Relaxed point defects in FeSi (C2/m)

Each is one defect in a periodic cell, named by the atoms that it adds and removes. Nearby atoms may have rearranged, and its site needn't be the most stable one. Unless it was free, the lattice is the bulk crystal's, which may come from another functional.

As in place of one Fe atom (AsFe35Si36, net moment 48.7 μB), relaxed in r2SCAN:
72
Lattice="-6.8307 -5.6797 4.6398 13.6614 0 -9.2796 10.1822 0 4.4395" pbc="T T T"
Si 12.099 -1.893 -6.111
Si 9.13 -1.855 -5.373
Fe 12.528 -3.778 -4.696
Si 15.837 -1.949 -4.001
Si 10.264 -3.511 -3.923
As 8.842 -5.677 -3.276
Si 7.119 -3.662 -3.33
Si 12.942 -1.881 -3.28
Fe 14.441 -3.802 -3.157
Fe 20.102 -1.884 -3.157
Fe 8.744 -1.942 -3.093
Fe 17.603 -1.898 -2.491
Fe 11.953 -3.774 -2.402
Fe 6.455 -5.678 -2.313
Fe 6.215 -1.838 -2.347
Fe 3.775 -5.678 -1.658
Fe 9.396 -4.04 -1.677
Si 10.789 -1.923 -1.671
Fe 15.093 -1.916 -1.747
Fe 9.394 -0.006 -1.666
Fe 3.731 -1.92 -1.58
Si 5.268 -3.782 -1.473
Si 16.621 -3.772 -1.548
Si 11.159 -5.678 -1.347
Si 13.708 -3.753 -0.852
Si 8.036 -1.896 -0.863
Si 2.298 -3.815 -0.735
Si 8.033 -5.679 -0.596
Fe 16.977 -1.788 -0.219
Fe 5.666 -5.677 -0.067
Fe 11.351 -3.71 -0.128
Fe 5.696 -1.897 -0.057
Si 14.736 -5.677 0.55
Si 9.009 -3.732 0.638
Si 14.638 -1.812 0.579
Si 8.961 0 0.603
Si 3.296 -5.67 0.707
Si 3.432 -2.163 0.717
Si 11.751 -5.678 1.222
Si 0.29 -2.014 1.309
Si 11.803 -1.863 1.316
Si 6.111 -3.794 1.361
Si 0.506 -5.675 1.495
Fe 13.273 -3.792 1.483
Fe 1.913 -3.728 1.541
Fe 7.609 -1.875 1.487
Fe 7.557 -5.677 1.61
Fe 10.773 -3.778 2.148
Fe 5.058 -5.677 2.214
Fe 5.122 -1.901 2.238
Fe -0.616 -3.837 2.292
Si 9.699 -5.678 2.9
Fe 8.262 -3.759 2.892
Si 3.949 -3.754 2.956
Fe 2.567 -1.635 2.966
Fe -3.098 -3.755 3.061
Si 9.789 -1.903 3.089
Si -1.645 -5.677 3.208
Si -4.386 -5.677 3.648
Si 6.807 -5.678 3.747
Si 1.208 -3.794 3.771
Si 6.875 -1.921 3.789
Fe 10.144 -3.887 4.418
Fe 4.454 -5.674 4.474
Fe 4.517 -1.969 4.511
Fe -6.766 -5.678 4.663
Si 7.806 -3.862 5.219
Fe 6.422 -5.678 5.932
Si -0.73 -5.678 5.968
Si 4.974 -3.812 5.963
Fe 3.896 -5.678 6.788
Fe 1.438 -5.677 7.497

As in place of one Si atom (AsFe36Si35, net moment 53.2 μB), relaxed in r2SCAN:
72
Lattice="-6.8307 -5.6797 4.6398 13.6614 0 -9.2796 10.1822 0 4.4395" pbc="T T T"
Fe 15.579 0 -7.723
Fe 13.067 0 -7.004
Fe 10.574 0 -6.291
Si 17.819 0 -6.151
Si 12.068 -1.898 -6.111
Si 9.167 -1.9 -5.372
As 14.842 0 -5.423
Fe 12.481 0 -4.707
Si 21.505 0 -4.108
Si 10.166 -3.799 -3.965
Si 15.891 -2.001 -4.009
Si 10.163 0 -3.964
Si 18.589 0 -3.386
Si 7.222 -3.779 -3.286
Si 12.898 -1.901 -3.307
Fe 20.095 -1.893 -3.188
Si 7.248 0 -3.234
Fe 14.417 -3.786 -3.122
Fe 8.745 -1.904 -3.052
Fe 14.405 0 -3.069
Fe 17.61 -1.895 -2.48
Fe 11.921 -3.786 -2.42
Fe 6.249 -1.896 -2.355
Fe 11.92 0 -2.42
Fe 15.096 -1.887 -1.79
Fe 9.429 -3.783 -1.715
Fe 9.418 0 -1.722
Si 16.602 -3.783 -1.595
Fe 3.752 -1.892 -1.647
Si 16.608 0 -1.606
Si 5.238 -3.781 -1.471
Si 10.927 -1.89 -1.539
Si 5.252 0 -1.476
Si 13.676 -3.783 -0.872
Si 13.658 0 -0.852
Si 7.991 -1.875 -0.811
Si 2.335 0 -0.751
Si 2.337 -3.78 -0.733
Fe 17.013 -1.883 -0.204
Fe 11.352 -3.777 -0.132
Fe 5.666 -1.89 -0.071
Fe 11.334 0 -0.135
Si 14.682 -1.889 0.541
Si 9.06 -3.679 0.631
Si 9.009 0 0.603
Si 3.336 -1.881 0.675
Si 6.067 -3.779 1.333
Si 11.765 -1.889 1.272
Si 6.084 0 1.331
Si 0.391 -1.901 1.354
Fe 13.264 -3.787 1.451
Fe 7.586 -1.893 1.518
Fe 13.258 0 1.452
Fe 1.914 -3.776 1.588
Fe 10.779 -3.785 2.16
Fe 5.09 -1.893 2.22
Fe 10.759 0 2.152
Fe -0.582 -3.784 2.285
Fe 8.265 -3.792 2.849
Fe 8.266 0 2.846
Fe 2.598 -1.897 2.925
Fe -3.078 -3.787 2.992
Si 9.772 -1.897 3.045
Si 4.096 -3.789 3.101
Si 1.16 -3.805 3.828
Si 6.845 -1.897 3.768
Fe 10.182 -3.797 4.436
Fe 10.181 0 4.436
Fe 4.521 -1.903 4.507
Fe -1.165 -3.79 4.569
Si 7.851 -3.791 5.181
Si 4.935 -3.791 5.912
